Relaxed structures: P-62m TaN(10-10) on I4/mmm HfH2(101)

2 cells of TaN(10-10) on 3 of HfH2(101), with [0001] along [10-1]; the film is strained by −0.3% and −5.0% in the plane and +1.5% along its normal. The learned potential PET-MAD placed the film on the substrate, for up to three pairs of terminations. DFT then relaxed up to 6 Å on each side of the interface, with the rest of the substrate held and the rest of the film rigid, and the same atoms of each slab alone.

The interface (24 H, 12 Hf, 18 N and 18 Ta atoms), relaxed in r2SCAN+rVV10:
72
Lattice="-4.6813 2.9256 0 -0.402 -5.8513 0 0 0 38.4" pbc="T T F"
H -4.094 -1.51 7.38
H -0.839 -1.51 7.38
H -2.265 1.416 7.38
Hf -1.012 -3.441 8.191
Hf -2.439 -0.515 8.191
Hf -3.865 2.411 8.191
H -2.658 -2.415 8.877
H -4.085 0.511 8.877
H -0.83 0.511 8.877
H -1.244 -3.295 10.207
H -2.67 -0.369 10.207
H -4.096 2.556 10.207
Hf -2.873 -2.277 10.944
Hf -4.299 0.648 10.944
Hf -1.044 0.648 10.944
H -4.495 -1.261 11.613
H -1.241 -1.261 11.613
H -2.667 1.664 11.613
H -1.571 -5.081 12.964
H -3.003 -2.187 12.958
H -4.438 0.754 12.976
Hf -1.393 -1.125 13.641
Hf -4.6 -1.152 13.691
Hf -2.804 1.748 13.7
H -4.822 -3.083 14.329
H -1.544 -3.063 14.264
H -2.976 -0.15 14.305
H -4.646 -1.016 15.704
H -1.53 -0.989 15.694
H -2.874 1.757 15.731
Hf -1.654 -2.922 16.243
Hf -4.869 -2.939 16.377
H -0.141 -1.875 16.904
H -3.219 -2.027 17.019
H -1.714 -4.937 17.245
Hf -3.232 0.046 17.5
Ta -1.039 -4.335 18.947
Ta -3.334 -2.879 18.954
N -2.305 -1.151 19.038
N -4.603 0.253 19.078
Ta -0.831 -1.454 20.457
Ta -3.159 0.02 20.547
N -3.502 2.111 20.747
N -1.136 0.629 20.752
N -2.519 -1.575 21.786
N -4.875 -0.101 21.789
Ta -2.193 -3.639 22.029
Ta -4.536 -2.177 22.038
N -1.324 -4.848 23.558
N -3.663 -3.386 23.557
Ta -1.996 -0.724 23.562
Ta -4.34 0.741 23.564
Ta -2.202 -3.651 25.079
Ta -4.543 -2.188 25.079
N -2.53 -1.577 25.348
N -4.87 -0.115 25.348
N -1.159 0.617 26.34
N -3.499 2.08 26.34
Ta -0.827 -1.458 26.618
Ta -3.168 0.005 26.618
Ta -1.027 -4.383 28.113
Ta -3.368 -2.92 28.113
N -2.288 -1.194 28.152
N -4.629 0.269 28.152
Ta -0.79 -1.402 29.66
Ta -3.13 0.06 29.66
N -1.116 0.681 29.991
N -3.456 2.144 29.991
Ta -2.075 -3.455 31.019
Ta -4.416 -1.992 31.019
N -2.453 -1.459 30.972
N -4.794 0.004 30.972

The strained slab of P-62m TaN(10-10) alone (18 N and 18 Ta atoms), relaxed in r2SCAN+rVV10:
36
Lattice="-4.6813 2.9256 0 -0.402 -5.8513 0 0 0 25.6" pbc="T T F"
Ta -0.95 -4.285 6.799
Ta -3.29 -2.822 6.8
N -2.278 -1.2 6.887
N -4.619 0.262 6.888
Ta -0.802 -1.441 8.288
Ta -3.143 0.022 8.288
N -1.104 0.679 8.537
N -3.445 2.142 8.537
N -2.489 -1.538 9.614
N -4.83 -0.075 9.614
Ta -2.158 -3.612 9.847
Ta -4.499 -2.15 9.847
N -1.286 -4.821 11.369
N -3.627 -3.358 11.369
Ta -1.962 -0.695 11.38
Ta -4.303 0.768 11.379
Ta -2.167 -3.623 12.891
Ta -4.507 -2.16 12.891
N -2.494 -1.55 13.16
N -4.835 -0.087 13.16
N -1.123 0.644 14.152
N -3.464 2.107 14.152
Ta -0.792 -1.431 14.431
Ta -3.133 0.032 14.431
Ta -0.992 -4.356 15.925
Ta -3.333 -2.893 15.925
N -2.253 -1.166 15.965
N -4.593 0.296 15.965
Ta -0.755 -1.375 17.473
Ta -3.095 0.088 17.473
N -1.482 -5.142 17.803
N -3.823 -3.679 17.803
Ta -2.04 -3.427 18.832
Ta -4.381 -1.964 18.832
N -2.418 -1.431 18.784
N -4.759 0.031 18.784

The interface (24 H, 12 Hf, 18 N and 18 Ta atoms), relaxed in r2SCAN+rVV10:
72
Lattice="-4.6813 2.9256 0 -0.402 -5.8513 0 0 0 38.4" pbc="T T F"
H -4.094 -1.51 7.459
H -0.839 -1.51 7.459
H -2.265 1.416 7.459
Hf -1.012 -3.441 8.27
Hf -2.439 -0.515 8.27
Hf -3.865 2.411 8.27
H -2.658 -2.415 8.956
H -4.085 0.511 8.956
H -0.83 0.511 8.956
H -1.244 -3.295 10.287
H -2.67 -0.369 10.287
H -4.096 2.556 10.287
Hf -2.873 -2.277 11.023
Hf -4.299 0.648 11.023
Hf -1.044 0.648 11.023
H -4.495 -1.261 11.692
H -1.241 -1.261 11.692
H -2.667 1.664 11.692
H -3.055 -2.217 13.044
H -1.206 0.738 13.037
H -4.484 0.749 13.052
Hf -4.654 -1.162 13.743
Hf -1.47 -1.161 13.717
Hf -2.838 1.712 13.756
H -4.451 2.751 14.31
H -1.595 -3.094 14.396
H -3.037 -0.18 14.441
H -4.696 -1.138 15.755
H -1.656 -1.096 15.838
H -2.924 1.682 15.765
Hf -4.588 2.722 16.318
Hf -1.646 -3.044 16.425
Hf -3.21 -0.203 17.009
H -4.77 0.923 17.035
H -3.315 -2.277 17.056
H -1.405 0.841 17.105
Ta -1.093 -4.576 18.838
Ta -3.458 -3.087 18.864
N -1.447 -2.51 18.913
N -3.739 -0.964 18.953
N -0.098 -0.356 20.03
N -2.444 1.111 20.026
Ta -2.09 -0.948 20.268
Ta -4.448 0.515 20.281
Ta -2.317 -3.905 21.804
Ta -4.656 -2.44 21.812
N -1.242 -2.177 21.794
N -3.573 -0.714 21.79
Ta -2.117 -0.982 23.314
Ta -4.458 0.481 23.313
N -0.111 -0.371 23.594
N -2.449 1.092 23.591
N -1.478 -2.565 24.583
N -3.819 -1.102 24.583
Ta -1.15 -4.639 24.851
Ta -3.491 -3.176 24.851
N -2.619 -4.388 26.374
N -4.959 -2.925 26.374
Ta -0.946 -1.712 26.359
Ta -3.286 -0.249 26.359
Ta -1.141 -4.628 27.892
Ta -3.481 -3.166 27.892
N -1.465 -2.544 28.129
N -3.806 -1.081 28.129
N -0.087 -0.336 29.223
N -2.428 1.126 29.223
Ta -2.127 -1.001 29.456
Ta -4.468 0.462 29.456
N -1.29 -2.267 30.855
N -3.63 -0.804 30.855
Ta -2.291 -3.864 30.971
Ta -4.631 -2.402 30.971

The strained slab of P-62m TaN(10-10) alone (18 N and 18 Ta atoms), relaxed in r2SCAN+rVV10:
36
Lattice="-4.6813 2.9256 0 -0.402 -5.8513 0 0 0 25.6" pbc="T T F"
Ta -1.1 -4.581 6.737
Ta -3.441 -3.118 6.737
N -1.479 -2.58 6.877
N -3.82 -1.118 6.877
N -0.135 -0.431 7.815
N -2.476 1.032 7.815
Ta -2.128 -1.015 8.154
Ta -4.469 0.448 8.154
Ta -2.349 -3.971 9.641
Ta -4.689 -2.508 9.641
N -1.27 -2.246 9.666
N -3.61 -0.783 9.666
Ta -2.14 -1.036 11.182
Ta -4.481 0.427 11.182
N -0.13 -0.421 11.438
N -2.47 1.042 11.438
N -1.501 -2.619 12.442
N -3.842 -1.157 12.442
Ta -1.173 -4.694 12.711
Ta -3.514 -3.231 12.711
N -2.642 -4.443 14.234
N -4.983 -2.98 14.234
Ta -0.969 -1.767 14.219
Ta -3.31 -0.304 14.219
Ta -1.164 -4.683 15.751
Ta -3.505 -3.22 15.751
N -1.488 -2.599 15.989
N -3.829 -1.136 15.989
N -0.11 -0.391 17.082
N -2.451 1.072 17.082
Ta -2.151 -1.056 17.316
Ta -4.492 0.407 17.316
N -1.313 -2.321 18.714
N -3.654 -0.859 18.714
Ta -2.314 -3.919 18.83
Ta -4.655 -2.456 18.83

The interface (24 H, 12 Hf, 18 N and 18 Ta atoms), relaxed in r2SCAN+rVV10:
72
Lattice="-4.6813 2.9256 0 -0.402 -5.8513 0 0 0 38.4" pbc="T T F"
H -4.094 -1.51 7.323
H -0.839 -1.51 7.323
H -2.265 1.416 7.323
Hf -1.012 -3.441 8.134
Hf -2.439 -0.515 8.134
Hf -3.865 2.411 8.134
H -2.658 -2.415 8.82
H -4.085 0.511 8.82
H -0.83 0.511 8.82
H -1.244 -3.295 10.151
H -2.67 -0.369 10.151
H -4.096 2.556 10.151
Hf -2.873 -2.277 10.887
Hf -4.299 0.648 10.887
Hf -1.044 0.648 10.887
H -4.495 -1.261 11.556
H -1.241 -1.261 11.556
H -2.667 1.664 11.556
H -1.636 -5.075 12.92
H -3.048 -2.144 12.905
H -4.499 0.754 12.928
Hf -3.284 -4.032 13.574
Hf -4.691 -1.166 13.623
Hf -1.444 -1.113 13.608
H -1.611 -3.076 14.242
H -3.046 -0.092 14.255
H -4.475 2.766 14.332
H -4.71 -1.197 15.632
H -1.522 -1.033 15.621
H -3.32 -3.942 15.713
H -4.616 0.966 16.131
Hf -1.573 -2.963 16.301
Hf -3.121 -0.088 16.386
H -1.863 -4.879 16.868
H -3.169 -2.041 16.97
Hf -4.571 2.801 16.979
N -0.883 -1.489 18.243
N -3.187 -0.015 18.464
Ta -0.442 -3.478 18.876
Ta -2.838 -2.026 18.875
Ta -0.305 -0.588 20.114
Ta -2.641 0.881 20.182
N -1.961 -3.256 20.347
N -4.304 -1.811 20.378
Ta -0.476 -3.487 21.823
Ta -2.813 -2.024 21.829
N -0.794 -1.393 22.006
N -3.139 0.069 22.026
N -2.181 -3.613 23.08
N -4.522 -2.149 23.081
Ta -1.446 0.167 23.311
Ta -3.79 1.63 23.312
Ta -1.644 -2.759 24.845
Ta -3.985 -1.296 24.845
N -0.572 -1.03 24.846
N -2.912 0.432 24.846
Ta -1.444 0.173 26.374
Ta -3.785 1.636 26.374
N -2.173 -3.599 26.622
N -4.513 -2.136 26.622
N -0.798 -1.397 27.659
N -3.139 0.066 27.659
Ta -0.471 -3.481 27.879
Ta -2.811 -2.018 27.879
N -1.932 -3.217 29.412
N -4.273 -1.754 29.412
Ta -0.265 -0.543 29.461
Ta -2.605 0.919 29.461
Ta -0.356 -3.295 30.809
Ta -2.697 -1.832 30.809
N -0.798 -1.4 31.153
N -3.138 0.063 31.153

The strained slab of P-62m TaN(10-10) alone (18 N and 18 Ta atoms), relaxed in r2SCAN+rVV10:
36
Lattice="-4.6813 2.9256 0 -0.402 -5.8513 0 0 0 25.92" pbc="T T F"
N -0.833 -1.44 6.633
N -3.173 0.023 6.633
Ta -0.384 -3.322 6.975
Ta -2.725 -1.859 6.975
Ta -0.275 -0.543 8.344
Ta -2.616 0.919 8.344
N -1.951 -3.223 8.416
N -4.292 -1.76 8.416
Ta -0.485 -3.48 9.924
Ta -2.825 -2.017 9.924
N -0.806 -1.391 10.155
N -3.146 0.072 10.155
N -2.187 -3.601 11.184
N -4.528 -2.139 11.184
Ta -1.453 0.179 11.432
Ta -3.793 1.642 11.432
Ta -1.65 -2.749 12.958
Ta -3.991 -1.286 12.958
N -0.577 -1.02 12.959
N -2.918 0.442 12.959
Ta -1.45 0.183 14.487
Ta -3.79 1.646 14.487
N -2.178 -3.589 14.735
N -4.519 -2.126 14.735
N -0.804 -1.387 15.772
N -3.144 0.076 15.772
Ta -0.476 -3.471 15.992
Ta -2.817 -2.008 15.992
N -1.938 -3.207 17.525
N -4.278 -1.744 17.525
Ta -0.27 -0.534 17.575
Ta -2.611 0.929 17.575
Ta -0.361 -3.285 18.923
Ta -2.702 -1.822 18.923
N -0.803 -1.39 19.266
N -3.144 0.073 19.266
